Relaxed surfaces of Ta5GaB2 (I4/mcm)

Miller indices refer to the conventional cell with roughly a = 6.3 Å, c = 11.7 Å. A slab's termination, or an adsorbate's site, needn't be the most stable one. Unless it was free, the lattice is the bulk crystal's, which may come from another functional.

A (001) slab (8 B, 4 Ga and 20 Ta atoms), relaxed in RPBE with the first 18 atoms held:
32
Lattice="6.3194 0 0 0 6.3194 0 0 0 25.323" pbc="T T F"
Ga 0 0 6.168
Ga 3.16 3.16 6.168
Ta 2.063 1.097 7.568
Ta 5.223 2.063 7.568
Ta 1.097 4.256 7.568
Ta 4.256 5.223 7.568
Ta 0 0 9.143
B 3.928 0.769 9.143
B 0.769 2.391 9.143
Ta 3.16 3.16 9.143
B 5.551 3.928 9.143
B 2.391 5.551 9.143
Ta 2.106 1.053 10.736
Ta 5.266 2.106 10.736
Ta 1.053 4.213 10.736
Ta 4.213 5.266 10.736
Ga 0 0 12.087
Ga 3.16 3.16 12.087
Ta 4.222 1.062 13.438
Ta 1.062 2.098 13.438
Ta 5.258 4.222 13.438
Ta 2.098 5.258 13.438
B 2.43 0.73 15.033
B 5.59 2.43 15.033
B 0.73 3.889 15.033
B 3.889 5.59 15.033
Ta 0 0 15.051
Ta 3.16 3.16 15.051
Ta 4.244 1.084 16.577
Ta 1.084 2.076 16.577
Ta 5.235 4.244 16.577
Ta 2.076 5.235 16.577

A (001) slab (8 B, 4 Ga and 20 Ta atoms), relaxed in RPBE with the first 20 atoms held:
32
Lattice="6.3194 0 0 0 6.3194 0 0 0 25.323" pbc="T T F"
Ta 4.242 1.082 6.248
Ta 1.082 2.078 6.248
Ta 5.237 4.242 6.248
Ta 2.078 5.237 6.248
Ta 0 0 7.774
B 2.426 0.734 7.79
B 5.586 2.426 7.79
Ta 3.16 3.16 7.774
B 0.734 3.894 7.79
B 3.894 5.586 7.79
Ta 4.213 1.053 9.386
Ta 1.053 2.106 9.386
Ta 5.266 4.213 9.386
Ta 2.106 5.266 9.386
Ga 0 0 10.736
Ga 3.16 3.16 10.736
Ta 2.106 1.053 12.087
Ta 5.266 2.106 12.087
Ta 1.053 4.213 12.087
Ta 4.213 5.266 12.087
Ta 0 0 13.671
B 3.901 0.741 13.689
B 0.741 2.419 13.689
Ta 3.16 3.16 13.671
B 5.578 3.901 13.689
B 2.419 5.578 13.689
Ta 2.052 1.108 15.259
Ta 5.211 2.052 15.259
Ta 1.108 4.268 15.259
Ta 4.268 5.211 15.259
Ga 0 0 16.659
Ga 3.16 3.16 16.659

A (001) slab with OH added as an adsorbate (8 B, 4 Ga, 1 H, 1 O and 20 Ta atoms), relaxed in RPBE with the first 18 atoms held:
34
Lattice="6.3194 0 0 0 6.3194 0 0 0 25.323" pbc="T T F"
Ga 0 0 6.168
Ga 3.16 3.16 6.168
Ta 2.063 1.097 7.568
Ta 5.223 2.063 7.568
Ta 1.097 4.256 7.568
Ta 4.256 5.223 7.568
Ta 0 0 9.143
B 3.928 0.769 9.143
B 0.769 2.391 9.143
Ta 3.16 3.16 9.143
B 5.551 3.928 9.143
B 2.391 5.551 9.143
Ta 2.106 1.053 10.736
Ta 5.266 2.106 10.736
Ta 1.053 4.213 10.736
Ta 4.213 5.266 10.736
Ga 0 0 12.087
Ga 3.16 3.16 12.087
Ta 4.216 1.059 13.435
Ta 1.057 2.102 13.426
Ta 5.25 4.229 13.428
Ta 2.1 5.263 13.435
Ta 6.309 0.001 15.05
B 2.428 0.732 15.021
B 5.589 2.431 14.996
Ta 3.158 3.17 15.049
B 0.728 3.89 14.996
B 3.867 5.612 15.081
Ta 4.235 1.164 16.584
Ta 1.063 2.097 16.59
Ta 5.289 4.189 16.568
Ta 1.996 5.244 16.584
O 2.449 0.711 17.926
H 2.483 0.68 18.897

A (001) slab with OH added as an adsorbate (8 B, 4 Ga, 1 H, 1 O and 20 Ta atoms), relaxed in RPBE with the first 18 atoms held:
34
Lattice="6.3194 0 0 0 6.3194 0 0 0 25.323" pbc="T T F"
Ga 0 0 6.168
Ga 3.16 3.16 6.168
Ta 2.063 1.097 7.568
Ta 5.223 2.063 7.568
Ta 1.097 4.256 7.568
Ta 4.256 5.223 7.568
Ta 0 0 9.143
B 3.928 0.769 9.143
B 0.769 2.391 9.143
Ta 3.16 3.16 9.143
B 5.551 3.928 9.143
B 2.391 5.551 9.143
Ta 2.106 1.053 10.736
Ta 5.266 2.106 10.736
Ta 1.053 4.213 10.736
Ta 4.213 5.266 10.736
Ga 0 0 12.087
Ga 3.16 3.16 12.087
Ta 4.212 1.052 13.442
Ta 1.067 2.092 13.423
Ta 5.252 4.227 13.423
Ta 2.107 5.267 13.442
B 5.581 2.421 14.961
B 0.739 3.898 14.961
Ta 0 0 15.062
B 2.439 0.721 15.074
Ta 3.16 3.16 15.062
B 3.881 5.598 15.074
Ta 4.294 1.135 16.597
Ta 0.994 2.166 16.562
Ta 5.326 4.153 16.562
Ta 2.025 5.185 16.597
O 3.16 0 18.064
H 3.16 0 19.032
